Relaxed surfaces of Hf3KN4 (R-3m)

Miller indices refer to the conventional cell with roughly a = 3.2 Å, c = 35.0 Å. A slab's termination, or an adsorbate's site, needn't be the most stable one. Unless it was free, the lattice is the bulk crystal's, which may come from another functional.

A (0001) slab (6 Hf, 2 K and 8 N atoms), relaxed in r2SCAN:
16
Lattice="3.2374 0 0 0 5.6074 0 0 0 27.2467" pbc="T T F"
K 0 5.541 7.874
N 1.619 0.911 9.917
N 0 3.767 9.967
Hf 0 1.887 10.819
Hf 1.619 4.667 10.895
N 1.619 2.794 12.343
N 0 0.008 12.366
Hf 1.619 0.935 13.623
Hf 0 3.738 13.623
N 0 1.861 14.881
N 1.619 4.683 14.904
Hf 1.619 2.809 16.351
Hf 0 5.589 16.428
N 1.619 0.958 17.33
N 0 3.71 17.28
K 0 1.935 19.373

A (01-18) slab (15 Hf, 5 K and 20 N atoms), relaxed in r2SCAN:
40
Lattice="3.2374 0 0 0 13.8736 0 0 0 25.7319" pbc="T T F"
K 1.619 5.486 7.649
N 0 3.033 7.805
Hf 1.619 1.852 8.09
N 0 13.834 8.178
N 0 10.848 8.327
N 0 7.86 8.421
Hf 1.619 12.389 8.361
Hf 1.619 9.185 8.469
N 1.619 1.651 10.167
K 0 3.983 10.394
N 1.619 12.48 10.448
Hf 0 0.355 10.473
Hf 0 7.521 10.57
N 1.619 9.241 10.571
Hf 0 10.839 10.638
N 1.619 6.203 10.795
N 0 0.113 12.548
Hf 1.619 12.646 12.828
K 1.619 2.404 12.866
Hf 1.619 6.035 12.904
N 0 7.7 12.864
Hf 1.619 9.341 12.866
N 0 10.982 12.868
N 0 4.695 13.184
N 1.619 12.478 14.937
Hf 0 7.843 15.094
N 1.619 9.441 15.161
Hf 0 11.161 15.162
K 0 0.825 15.338
Hf 0 4.454 15.259
N 1.619 6.201 15.284
N 1.619 3.157 15.565
Hf 1.619 9.496 17.263
N 0 10.822 17.311
Hf 1.619 6.293 17.371
N 0 7.834 17.405
Hf 1.619 2.956 17.642
N 0 4.848 17.554
N 0 1.775 17.927
K 1.619 13.196 18.083

A (0 1 -1 11) slab (30 Hf, 10 K and 40 N atoms), relaxed in r2SCAN:
80
Lattice="6.4748 0 0 1.6187 15.5647 0 0 0 26.0856" pbc="T T F"
K 6.476 13.839 7.351
N 3.263 0.057 8.438
N 6.449 0.057 8.438
Hf 1.619 1.304 8.675
Hf 4.856 1.376 8.73
N 3.233 2.984 8.826
N 6.479 2.984 8.825
Hf 1.618 4.469 9.103
Hf 4.856 4.487 9.108
N 3.238 5.933 9.138
N 6.473 5.933 9.138
N 3.237 8.981 9.208
N 6.476 8.987 9.199
Hf 1.618 7.764 9.327
Hf 4.857 7.767 9.329
K 1.654 11.315 9.506
K 4.827 11.316 9.509
N 6.475 13.529 10.425
N 3.238 13.537 10.481
Hf 1.627 14.877 10.46
Hf 4.848 14.878 10.461
N 1.619 1.023 10.764
N 4.856 1.027 10.792
Hf 3.231 2.595 11.11
Hf 6.481 2.595 11.11
N 1.619 4.242 11.187
N 4.856 4.243 11.187
N 1.618 7.276 11.357
N 4.857 7.277 11.358
Hf 3.236 5.946 11.484
Hf 6.476 5.946 11.484
K 3.236 9.493 11.91
K 6.476 9.501 11.9
Hf 3.237 13.027 12.511
Hf 6.475 13.028 12.495
N 1.617 11.669 12.583
N 4.858 11.668 12.583
N 1.614 14.689 12.753
N 4.86 14.689 12.754
Hf 1.618 0.746 13.043
Hf 4.856 0.755 13.043
N 3.233 2.377 13.332
N 6.479 2.377 13.332
N 3.235 5.397 13.502
N 6.477 5.397 13.502
Hf 1.619 4.037 13.591
Hf 4.856 4.039 13.575
K 1.617 7.565 14.186
K 4.857 7.572 14.175
Hf 1.617 11.12 14.602
Hf 4.858 11.12 14.602
N 3.237 9.789 14.727
N 6.475 9.789 14.729
N 3.238 12.823 14.899
N 6.475 12.824 14.898
Hf 1.612 14.471 14.976
Hf 4.863 14.471 14.975
N 1.619 0.474 15.294
N 4.856 0.478 15.322
Hf 3.246 2.188 15.625
Hf 6.467 2.189 15.625
N 4.856 3.528 15.604
N 1.619 3.537 15.661
K 3.267 5.75 16.577
K 6.439 5.751 16.579
Hf 3.237 9.299 16.756
Hf 6.476 9.301 16.759
N 1.618 8.079 16.886
N 4.857 8.085 16.877
N 1.62 11.133 16.947
N 4.856 11.133 16.948
Hf 3.238 12.579 16.978
Hf 6.475 12.596 16.982
N 1.615 14.081 17.26
N 4.861 14.082 17.259
Hf 1.619 0.125 17.356
Hf 4.856 0.197 17.41
N 3.212 1.444 17.648
N 6.5 1.444 17.648
K 1.618 3.227 18.735

A (01-15) slab (12 Hf, 4 K and 16 N atoms), relaxed in r2SCAN with the first 11 atoms held:
32
Lattice="3.2374 0 0 1.6187 12.5862 0 0 0 25.8975" pbc="T T F"
N 3.237 9.965 11.295
Hf 1.619 8.423 11.685
N 3.237 6.881 12.075
Hf 1.619 5.196 12.408
N 3.237 3.937 12.911
K 1.619 1.609 12.987
N 1.619 11.867 13.062
Hf 3.237 10.609 13.565
N 1.619 8.924 13.898
Hf 3.237 7.382 14.288
N 1.619 5.84 14.678
K 1.619 2.623 6.172
N 3.237 1.026 7.634
Hf 3.237 12.577 8.321
N 1.619 10.847 8.794
Hf 3.237 9.457 9.246
N 1.619 7.954 9.495
K 3.237 2.784 9.963
Hf 3.237 6.356 9.986
N 1.619 5.067 10.273
N 1.619 0.327 10.381
Hf 1.619 11.711 10.974
Hf 3.237 4.027 15.033
N 1.619 2.869 15.556
N 3.237 10.712 15.697
Hf 1.619 9.429 15.964
K 3.237 0.38 16.263
N 3.237 7.857 16.468
Hf 1.619 6.301 16.728
N 3.237 4.987 17.151
Hf 1.619 3.153 17.692
N 3.237 2.164 18.199
